Relaxed crystal structures

Mn6CoRu (C2/m), relaxed in r2SCAN:
{"group": "C2/m", "cell": {"a": 5.219, "b": 8.021, "c": 5.214, "beta": 101.73}, "sites": [["Mn", "2a", 0, 0, 0], ["Mn", "2d", 0, 0.5, 0.5], ["Mn", "8j", 0.2367, 0.2483, 0.246], ["Co", "2b", 0, 0.5, 0], ["Ru", "2c", 0, 0, 0.5]]}

Mn6CoRu (Cmmm), no spin, relaxed in r2SCAN:
{"group": "Cmmm", "cell": {"a": 4.955, "b": 7.042, "c": 4.964}, "sites": [["Mn", "2a", 0, 0, 0], ["Mn", "2c", 0.5, 0, 0.5], ["Mn", "8m", 0.25, 0.25, 0.2355], ["Co", "2b", 0.5, 0, 0], ["Ru", "2d", 0, 0, 0.5]]}
